Relaxed crystal structures

Hf2TaC3 (P-3m1), relaxed in r2SCAN:
{"group": "P-3m1", "cell": {"a": 3.232, "c": 7.938}, "sites": [["Ta", "1a", 0, 0, 0], ["Hf", "2d", "1/3", "2/3", 0.3315], ["C", "2d", "1/3", "2/3", 0.8416], ["C", "1b", 0, 0, 0.5]]}

Hf2CS2 (P-3m1), relaxed in r2SCAN:
{"group": "P-3m1", "cell": {"a": 3.444, "c": 9.067}, "sites": [["C", "1a", 0, 0, 0], ["Hf", "2d", "1/3", "2/3", 0.1459], ["S", "2d", "1/3", "2/3", 0.6858]]}

Hf5C4N (R-3m), relaxed in r2SCAN:
{"group": "R-3m", "cell": {"a": 3.271, "c": 39.974}, "sites": [["N", "3a", 0, 0, 0], ["Hf", "3b", 0, 0, 0.5], ["Hf", "6c", 0, 0, 0.2991], ["Hf", "6c", 0, 0, 0.1005], ["C", "6c", 0, 0, 0.3985], ["C", "6c", 0, 0, 0.2004]]}

Hf3TaC4 (Cmmm), relaxed in r2SCAN:
{"group": "Cmmm", "cell": {"a": 6.501, "b": 9.166, "c": 3.245}, "sites": [["Hf", "2a", 0, 0, 0], ["Hf", "4f", 0.25, 0.25, 0.5], ["Ta", "2b", 0.5, 0, 0], ["C", "4h", 0.2569, 0, 0.5], ["C", "4i", 0, 0.2539, 0]]}

Hf3TaC4 (C2/m), relaxed in r2SCAN:
{"group": "C2/m", "cell": {"a": 10.771, "b": 3.244, "c": 5.621, "beta": 100.07}, "sites": [["Ta", "2a", 0, 0, 0], ["Hf", "2d", 0, 0.5, 0.5], ["Hf", "4i", 0.2488, 0, 0.7503], ["C", "4i", 0.1233, 0, 0.3682], ["C", "4i", 0.3786, 0, 0.1207]]}
